Relaxed surfaces of Hf2Nb2C3 (R-3m)

Miller indices refer to the conventional cell with roughly a = 3.2 Å, c = 30.9 Å. A slab's termination, or an adsorbate's site, needn't be the most stable one. Unless it was free, the lattice is the bulk crystal's, which may come from another functional.

A (10-17) slab (15 C, 10 Hf and 10 Nb atoms), relaxed in r2SCAN:
35
Lattice="3.22 0 0 -1.61 12.1696 0 0 0 24.9573" pbc="T T F"
C -0.003 12.049 7.646
Hf -0.003 1.623 7.75
C 1.607 3.212 7.68
Nb 1.606 10.679 7.714
C 1.609 6.572 7.849
Hf -0.002 4.816 7.865
Nb -0.001 7.98 8.131
Nb -0.005 12.112 9.922
C -0.003 1.431 9.979
Hf 1.607 3.098 10.048
C -0.002 4.721 10.07
Hf 1.61 6.316 10.228
C 0 8.024 10.246
Nb 1.613 9.543 10.412
Nb -0.004 1.414 12.209
C 1.608 2.902 12.347
Hf -0.001 4.581 12.394
C 1.61 6.206 12.479
Hf 0.001 7.83 12.563
C 1.612 9.509 12.61
Nb 0.004 10.997 12.748
Nb 1.607 2.868 14.545
C 0 4.387 14.712
Hf 1.61 6.095 14.729
C 0.002 7.691 14.887
Hf 1.613 9.313 14.91
Nb 0.005 0.3 15.036
C 0.003 10.98 14.978
Nb 0.001 4.432 16.826
C 1.611 5.84 17.109
Hf 0.002 7.596 17.092
Nb 1.614 1.733 17.243
Hf 0.003 10.788 17.207
C 0.003 0.362 17.311
C 1.613 9.199 17.278

A (1 0 -1 10) slab (15 C, 10 Hf and 10 Nb atoms), relaxed in r2SCAN:
35
Lattice="3.22 0 0 0 13.8623 0 0 0 24.3821" pbc="T T F"
C 1.61 1.496 7.607
Nb 0 2.887 7.667
Hf 0 13.56 7.903
C 1.61 11.976 7.967
Hf 0 10.398 8.308
C 1.61 8.667 8.469
Nb 0 7.313 8.774
Nb 1.61 4.821 9.613
C 0 3.269 9.682
Hf 1.61 1.585 9.974
C 0 13.849 10.078
Hf 1.61 12.24 10.331
C 0 10.587 10.539
Nb 1.61 9.11 10.72
Nb 0 6.662 11.643
C 1.61 5.157 11.752
Hf 0 3.499 11.986
C 1.61 1.87 12.191
Hf 0 0.241 12.396
C 1.61 12.445 12.63
Nb 0 10.941 12.739
Nb 1.61 8.492 13.662
C 0 7.015 13.843
Hf 1.61 5.362 14.051
C 0 3.753 14.304
Hf 1.61 2.155 14.408
C 0 0.471 14.7
Nb 1.61 12.781 14.77
Nb 0 10.289 15.608
C 1.61 8.935 15.913
Hf 0 7.204 16.074
C 1.61 5.626 16.415
Hf 0 4.042 16.48
Nb 0 0.852 16.715
C 1.61 2.244 16.775

A (0001) slab (6 C, 4 Hf and 4 Nb atoms), relaxed in r2SCAN:
14
Lattice="3.22 0 0 -1.61 2.7886 0 0 0 33.1054" pbc="T T F"
Nb 0 0 7.573
C 0 1.859 8.639
Hf 1.61 0.93 10.103
C 0 0 11.416
Hf 0 1.859 12.722
C 1.61 0.93 14.163
Nb 0 0 15.313
Nb 0 1.859 17.792
C 1.61 0.93 18.942
Hf 0 0 20.383
C 0 1.859 21.69
Hf 1.61 0.93 23.002
C 0 0 24.466
Nb 0 1.859 25.533

A (10-14) slab (12 C, 8 Hf and 8 Nb atoms), relaxed in r2SCAN:
28
Lattice="3.22 0 0 0 10.9355 0 0 0 25.453" pbc="T T F"
Nb 0 3.554 7.89
C 1.61 4.867 7.968
Hf 0 6.498 8.47
C 1.61 8.06 8.735
Hf 0 9.555 9.244
C 1.61 0.312 9.569
Nb 0 1.658 10.062
Nb 1.61 4.411 10.238
C 0 5.849 10.628
Hf 1.61 7.443 11.031
C 0 9.031 11.395
Hf 1.61 10.575 11.85
C 0 1.289 12.203
Nb 1.61 2.732 12.661
Nb 0 5.359 12.792
C 1.61 6.803 13.25
Hf 0 8.451 13.603
C 1.61 9.995 14.057
Hf 0 0.648 14.422
C 1.61 2.242 14.825
Nb 0 3.68 15.215
Nb 1.61 6.434 15.391
C 0 7.78 15.884
Hf 1.61 9.472 16.209
C 0 0.031 16.718
Hf 1.61 1.594 16.983
C 0 3.225 17.485
Nb 1.61 4.537 17.563
